Relaxed surfaces of Ge4MgZnCd2N8 (P-4)

Miller indices refer to the conventional cell with roughly a = 4.7 Å, c = 8.5 Å. A slab's termination, or an adsorbate's site, needn't be the most stable one. Unless it was free, the lattice is the bulk crystal's, which may come from another functional.

A (110) slab (8 Cd, 16 Ge, 4 Mg, 32 N and 4 Zn atoms), relaxed in r2SCAN+rVV10 with the first 28 atoms held:
64
Lattice="6.674 0 0 0 8.5891 0 0 0 26.4099" pbc="T T F"
Ge 0 0 10.745
Zn 3.337 0 10.745
Mg 0 4.295 10.745
Ge 3.337 4.295 10.745
N 1.801 3.276 10.962
N 5.132 7.577 10.957
N 0.213 1.013 12.287
N 3.555 5.313 12.28
Ge 1.668 2.144 12.413
Cd 5.005 2.146 12.413
Cd 1.668 6.443 12.413
Ge 5.005 6.445 12.413
N 3.124 1.013 12.54
N 6.456 5.313 12.546
N 1.536 3.276 13.864
N 4.879 7.577 13.869
Zn 0 0 14.082
Ge 3.337 0 14.082
Ge 0 4.295 14.082
Mg 3.337 4.295 14.082
N 5.138 3.276 14.299
N 1.795 7.577 14.294
N 3.55 1.013 15.624
N 0.218 5.313 15.617
Cd 1.668 2.146 15.75
Ge 5.005 2.144 15.75
Ge 1.668 6.445 15.75
Cd 5.005 6.443 15.75
N 1.612 3.354 7.009
N 4.938 7.616 7.027
Mg 3.362 4.231 7.39
N 5.157 3.273 7.538
N 1.811 7.553 7.527
Zn 6.656 8.362 7.54
Ge 0.12 4.043 7.584
Ge 3.447 8.357 7.602
N 3.532 1.043 8.939
Cd 1.673 2.163 8.949
N 0.194 5.342 8.918
Ge 5.015 2.158 9.015
Ge 1.679 6.44 9.023
Cd 5.002 6.439 8.996
N 6.472 1.019 9.193
N 3.129 5.307 9.182
N 4.877 3.273 10.504
N 1.552 7.572 10.506
N 6.461 0.998 15.855
N 3.12 5.297 15.885
N 4.895 3.262 17.24
N 1.556 7.573 17.223
Ge 0.018 0.001 17.425
Mg 0.03 4.267 17.501
Ge 3.37 4.299 17.454
Zn 3.341 8.561 17.452
N 1.825 3.297 17.721
N 5.117 7.626 17.696
N 0.233 1.043 18.928
Ge 1.816 1.868 18.86
Ge 5.129 6.223 18.884
N 3.57 5.349 18.96
Cd 5.007 2.011 19.156
Cd 1.712 6.411 19.193
N 3.205 0.897 19.293
N 6.56 5.328 19.292

A (102) slab (8 Cd, 16 Ge, 4 Mg, 32 N and 4 Zn atoms), relaxed in r2SCAN+rVV10 with the first 30 atoms held:
64
Lattice="4.7192 0 0 0 12.7615 0 0 0 25.8304" pbc="T T F"
Ge 0 2.291 10.574
Cd 0 5.48 10.573
N 3.292 7.157 10.574
Mg 0 8.671 10.574
Ge 0 11.864 10.576
N 3.779 0.691 10.66
N 3.479 3.667 10.69
N 1.241 2.277 11.955
Zn 2.36 0.545 12.162
Ge 2.36 3.733 12.159
N 1.428 5.324 12.243
Ge 2.36 6.926 12.162
Cd 2.36 10.117 12.163
N 0.94 11.798 12.166
N 1.12 8.301 12.288
N 3.599 6.922 13.543
Cd 0 1.99 13.749
Mg 0 5.181 13.75
Ge 0 11.562 13.75
N 3.292 3.667 13.75
Ge 0 8.374 13.752
N 3.779 9.963 13.836
N 3.479 0.177 13.866
N 1.241 11.548 15.131
Ge 2.36 0.243 15.335
Ge 2.36 3.436 15.338
Cd 2.36 6.627 15.339
N 0.94 8.307 15.342
Zn 2.36 9.817 15.338
N 1.428 1.833 15.419
N 3.8 1.07 7.024
N 3.185 10.67 7.295
N 3.705 4.131 7.381
Cd 4.588 9.064 7.378
Mg 4.616 12.055 7.369
N 3.569 7.138 7.54
Ge 4.517 2.531 7.581
Ge 4.532 5.67 7.708
N 1.312 5.722 8.73
Cd 2.405 0.8 8.795
Ge 2.369 7.265 8.938
Ge 2.387 10.427 8.899
N 0.984 2.553 8.992
Zn 2.343 4.01 8.979
N 1.396 8.807 8.997
N 1.115 11.799 9.078
N 3.594 10.404 10.376
N 1.095 4.803 15.438
N 3.58 3.439 16.778
N 3.334 0.16 16.938
Mg 4.713 1.745 17.024
Ge 0.039 4.87 17.018
N 3.758 6.481 17.047
Ge 4.714 8.04 16.959
N 3.525 9.479 17.039
Cd 0.031 11.275 17.012
Ge 2.136 0.035 18.34
Zn 2.165 6.371 18.278
Ge 2.192 9.568 18.252
N 1.19 8.117 18.37
Cd 2.193 3.2 18.59
N 0.97 4.928 18.569
N 1.087 1.348 18.746
N 1.557 11.134 18.771

A (102) slab (8 Cd, 16 Ge, 4 Mg, 32 N and 4 Zn atoms), relaxed in r2SCAN+rVV10 with the first 32 atoms held:
64
Lattice="4.7192 0 0 0 12.7615 0 0 0 25.8196" pbc="T T F"
N 1.241 9.257 10.366
Ge 2.36 1.145 10.573
Cd 2.36 4.336 10.574
N 0.94 6.017 10.577
Zn 2.36 7.526 10.573
Ge 2.36 10.714 10.57
N 1.12 2.52 10.699
N 1.428 12.304 10.654
N 3.599 1.142 11.954
Ge 0 2.593 12.163
N 3.779 4.182 12.247
Ge 0 5.781 12.161
Cd 0 8.971 12.16
N 3.292 10.648 12.161
Mg 0 12.162 12.161
N 3.479 7.158 12.277
N 1.241 5.767 13.543
Cd 2.36 0.846 13.75
Zn 2.36 4.036 13.749
Ge 2.36 7.224 13.747
Ge 2.36 10.416 13.749
N 0.94 2.527 13.753
N 1.428 8.814 13.83
N 1.12 11.791 13.875
N 3.599 10.413 15.13
Ge 0 2.291 15.337
Cd 0 5.48 15.336
N 3.292 7.157 15.338
Mg 0 8.671 15.337
Ge 0 11.864 15.34
N 3.779 0.691 15.423
N 3.479 3.667 15.453
N 1.452 12.667 6.998
N 0.838 9.512 7.296
N 1.398 2.981 7.354
Cd 2.252 7.929 7.366
N 1.201 6.003 7.527
Zn 2.115 10.937 7.529
Ge 2.191 1.367 7.563
Ge 2.184 4.543 7.691
N 3.668 4.603 8.726
Cd 0.031 12.426 8.783
Mg 0.008 2.867 8.938
Ge 0.012 6.133 8.937
Ge 0.023 9.277 8.899
N 3.339 1.402 8.993
N 3.746 7.67 9.009
N 3.483 10.659 9.081
N 1.219 2.281 16.778
N 0.973 11.796 16.946
Zn 2.334 0.623 16.987
Ge 2.402 3.723 17.03
Ge 2.365 6.88 16.96
Cd 2.386 10.144 17.013
N 1.401 5.329 17.057
N 1.176 8.33 17.065
Ge 4.558 8.429 18.271
Ge 4.469 11.67 18.326
N 3.557 6.977 18.383
Mg 4.597 5.227 18.467
Cd 4.494 2.016 18.56
N 3.298 3.762 18.587
N 3.348 0.183 18.705
N 3.921 10 18.772

A (110) slab (12 Cd, 24 Ge, 6 Mg, 48 N and 6 Zn atoms), relaxed in r2SCAN+rVV10 with the first 32 atoms held:
96
Lattice="6.674 0 0 0 8.5891 0 0 0 33.0839" pbc="T T F"
N 1.536 3.276 13.864
N 4.879 7.577 13.869
Zn 0 0 14.082
Ge 3.337 0 14.082
Ge 0 4.295 14.082
Mg 3.337 4.295 14.082
N 5.138 3.276 14.299
N 1.795 7.577 14.294
N 3.55 1.013 15.624
N 0.218 5.313 15.617
Cd 1.668 2.146 15.75
Ge 5.005 2.144 15.75
Ge 1.668 6.445 15.75
Cd 5.005 6.443 15.75
N 6.461 1.013 15.877
N 3.119 5.313 15.883
N 4.873 3.276 17.201
N 1.542 7.577 17.206
Ge 0 0 17.419
Zn 3.337 0 17.419
Mg 0 4.295 17.419
Ge 3.337 4.295 17.419
N 1.801 3.276 17.636
N 5.132 7.577 17.631
N 0.213 1.013 18.961
N 3.555 5.313 18.954
Ge 1.668 2.144 19.087
Cd 5.005 2.146 19.087
Cd 1.668 6.443 19.087
Ge 5.005 6.445 19.087
N 3.124 1.013 19.214
N 6.456 5.313 19.22
N 1.606 3.362 6.97
N 4.935 7.615 6.997
Mg 3.359 4.231 7.356
N 5.153 3.271 7.512
N 1.809 7.551 7.504
Zn 6.652 8.355 7.514
Ge 0.116 4.045 7.559
Ge 3.446 8.354 7.582
N 3.531 1.037 8.92
Cd 1.671 2.152 8.895
N 0.193 5.34 8.896
Ge 5.013 2.154 8.987
Ge 1.677 6.439 9
Cd 5 6.435 8.965
N 3.126 5.305 9.15
N 6.471 1.018 9.166
N 4.879 3.27 10.475
N 1.548 7.573 10.483
Ge 0.001 0.007 10.72
Ge 3.336 4.285 10.704
Mg 6.67 4.301 10.729
Zn 3.325 0.002 10.751
N 1.793 3.26 10.901
N 5.121 7.575 10.912
N 0.215 1.001 12.281
N 3.553 5.301 12.256
Ge 1.666 2.154 12.385
Cd 5.007 2.157 12.385
Ge 5 6.45 12.389
Cd 1.669 6.452 12.389
N 3.123 1.013 12.527
N 6.454 5.313 12.534
N 1.538 3.282 20.548
N 4.885 7.578 20.558
Zn 0.005 0.001 20.764
Ge 3.335 0.007 20.778
Mg 3.34 4.3 20.771
Ge 6.671 4.302 20.781
N 5.134 3.278 21
N 1.792 7.568 20.994
N 3.547 1.018 22.333
Cd 1.665 2.169 22.448
N 0.222 5.29 22.352
Ge 5.011 2.155 22.472
Ge 1.676 6.437 22.472
Cd 5.012 6.446 22.452
N 6.466 1.003 22.551
N 3.129 5.291 22.59
N 1.56 7.573 23.932
N 4.898 3.261 23.964
Ge 0.023 0.004 24.121
Zn 3.344 8.562 24.147
Mg 0.034 4.262 24.231
Ge 3.374 4.302 24.167
N 1.832 3.296 24.434
N 5.121 7.63 24.395
N 0.236 1.041 25.629
Ge 1.822 1.862 25.567
Ge 5.132 6.232 25.59
N 3.572 5.361 25.667
Cd 5.007 1.993 25.873
Cd 1.716 6.427 25.912
N 3.204 0.882 26
N 6.563 5.343 26.009
